Relaxed structures from a DFT study of PF2 adsorbed on Al/Co-terminated CoAl(110)

They can include metastable forms and reference structures, such as a clean host or a free molecule. Learned potentials proposed many of the starting structures, and made any amorphous part.

A slab (Al32Co32F2P), relaxed in rev-vdW-DF2 with the first 32 atoms held:
67
Lattice="9.8332 0 0 -3.2777 9.2708 0 0 0 22.5" pbc="T T F"
Al 0 0 6
Co 2.458 0 6
Al 4.917 0 6
Co 7.375 0 6
Co -0.819 2.318 6
Al 1.639 2.318 6
Co 4.097 2.318 6
Al 6.555 2.318 6
Al -1.639 4.635 6
Co 0.819 4.635 6
Al 3.278 4.635 6
Co 5.736 4.635 6
Co -2.458 6.953 6
Al 0 6.953 6
Co 2.458 6.953 6
Al 4.917 6.953 6
Co 0.819 1.159 8.007
Al 3.278 1.159 8.007
Co 5.736 1.159 8.007
Al 8.194 1.159 8.007
Al 0 3.477 8.007
Co 2.458 3.477 8.007
Al 4.917 3.477 8.007
Co 7.375 3.477 8.007
Co -0.819 5.794 8.007
Al 1.639 5.794 8.007
Co 4.097 5.794 8.007
Al 6.555 5.794 8.007
Al -1.639 8.112 8.007
Co 0.819 8.112 8.007
Al 3.278 8.112 8.007
Co 5.736 8.112 8.007
Al 4.918 0.002 10.04
Co 7.362 0 10.001
Al 9.817 0.011 10.014
Co -0.823 2.329 10.001
Al 1.639 2.317 9.995
Co 4.101 2.306 10.001
Al 6.556 2.318 10.021
Co 0.807 4.64 10.003
Al 3.294 4.624 10.014
Co 5.748 4.635 10.001
Al 8.193 4.633 10.039
Co -2.45 6.943 10.002
Al 0 6.953 10.021
Co 2.449 6.963 10.003
Al 4.916 6.953 9.995
Co -0.807 9.266 10.003
Co 0.826 1.215 11.924
Co 2.452 3.419 11.924
Co 4.149 5.82 11.924
Co 5.684 8.087 11.924
Co 5.744 1.17 11.96
Co 7.368 3.466 11.961
Al 1.749 5.716 12.04
Al -1.749 8.189 12.04
Al 8.211 1.147 12.139
Al 4.901 3.489 12.139
Co -0.768 5.865 12.059
Co 0.768 8.039 12.059
Al 3.286 1.123 12.167
Al -0.007 3.511 12.167
Al 6.592 5.799 12.166
Al 3.241 8.108 12.167
P 0.001 6.951 13.701
F 0.961 6.275 14.813
F -0.958 7.629 14.812

A slab (Al32Co32F2P), relaxed in rev-vdW-DF2 with the first 32 atoms held:
67
Lattice="9.8332 0 0 -3.2777 9.2708 0 0 0 22.5" pbc="T T F"
Al 0 0 6
Co 2.458 0 6
Al 4.917 0 6
Co 7.375 0 6
Co -0.819 2.318 6
Al 1.639 2.318 6
Co 4.097 2.318 6
Al 6.555 2.318 6
Al -1.639 4.635 6
Co 0.819 4.635 6
Al 3.278 4.635 6
Co 5.736 4.635 6
Co -2.458 6.953 6
Al 0 6.953 6
Co 2.458 6.953 6
Al 4.917 6.953 6
Co 0.819 1.159 8.007
Al 3.278 1.159 8.007
Co 5.736 1.159 8.007
Al 8.194 1.159 8.007
Al 0 3.477 8.007
Co 2.458 3.477 8.007
Al 4.917 3.477 8.007
Co 7.375 3.477 8.007
Co -0.819 5.794 8.007
Al 1.639 5.794 8.007
Co 4.097 5.794 8.007
Al 6.555 5.794 8.007
Al -1.639 8.112 8.007
Co 0.819 8.112 8.007
Al 3.278 8.112 8.007
Co 5.736 8.112 8.007
Al 0.002 0.002 10.04
Co 2.446 0 10.001
Al 4.901 0.011 10.014
Co -0.815 2.306 10.001
Al 1.639 2.318 10.021
Co 4.093 2.329 10.001
Al 6.556 2.318 9.996
Al -1.623 4.624 10.014
Co 0.832 4.635 10.001
Al 3.276 4.633 10.04
Co 5.724 4.64 10.003
Co 2.467 6.943 10.003
Al 0 6.953 9.996
Al 4.917 6.953 10.021
Co 7.366 6.963 10.003
Co 4.11 9.266 10.003
Co 5.743 1.215 11.924
Co 7.369 3.42 11.924
Co -0.768 5.819 11.924
Co 0.768 8.087 11.924
Co 0.828 1.17 11.961
Co 2.45 3.465 11.961
Al 6.666 5.716 12.039
Al 3.168 8.19 12.039
Al 3.294 1.147 12.139
Al -0.016 3.488 12.139
Co 4.149 5.867 12.06
Co 5.685 8.039 12.06
Al 8.202 1.123 12.167
Al 4.909 3.512 12.167
Al 1.675 5.799 12.167
Al -1.675 8.107 12.167
P 4.917 6.953 13.702
F 5.875 6.275 14.814
F 3.958 7.631 14.814

A slab (Al32Co32F2P), relaxed in rev-vdW-DF2 with the first 32 atoms held:
67
Lattice="9.8332 0 0 -3.2777 9.2708 0 0 0 22.5" pbc="T T F"
Al 0 0 6
Co 2.458 0 6
Al 4.917 0 6
Co 7.375 0 6
Co -0.819 2.318 6
Al 1.639 2.318 6
Co 4.097 2.318 6
Al 6.555 2.318 6
Al -1.639 4.635 6
Co 0.819 4.635 6
Al 3.278 4.635 6
Co 5.736 4.635 6
Co -2.458 6.953 6
Al 0 6.953 6
Co 2.458 6.953 6
Al 4.917 6.953 6
Co 0.819 1.159 8.007
Al 3.278 1.159 8.007
Co 5.736 1.159 8.007
Al 8.194 1.159 8.007
Al 0 3.477 8.007
Co 2.458 3.477 8.007
Al 4.917 3.477 8.007
Co 7.375 3.477 8.007
Co -0.819 5.794 8.007
Al 1.639 5.794 8.007
Co 4.097 5.794 8.007
Al 6.555 5.794 8.007
Al -1.639 8.112 8.007
Co 0.819 8.112 8.007
Al 3.278 8.112 8.007
Co 5.736 8.112 8.007
Al 0 0 9.996
Al 4.917 0 10.021
Co 7.366 0.01 10.003
Al 1.623 2.329 10.014
Co 4.109 2.313 10.002
Al 6.557 2.32 10.04
Co 9.001 2.318 10.001
Al -1.639 4.635 10.021
Co 0.815 4.647 10.001
Al 3.278 4.636 9.996
Co 5.74 4.624 10.001
Al 4.932 6.942 10.014
Co -2.446 6.953 10.001
Al -0.001 6.951 10.04
Co 2.446 6.958 10.002
Co -0.811 9.261 10.002
Co 0.768 1.135 11.924
Co 2.464 3.533 11.924
Co 4.092 5.738 11.924
Co 5.787 8.136 11.924
Al 3.168 1.237 12.039
Co 7.383 3.488 11.961
Co -0.827 5.783 11.961
Al 3.388 8.034 12.039
Co 5.685 1.086 12.06
Al 0.016 3.466 12.139
Al 6.54 5.806 12.139
Co 0.87 8.185 12.059
Al 8.159 1.154 12.167
Al 4.923 3.441 12.166
Al 1.632 5.83 12.167
Al -1.603 8.117 12.167
P 4.916 0 13.701
F 3.957 0.677 14.813
F 2.598 8.593 14.813
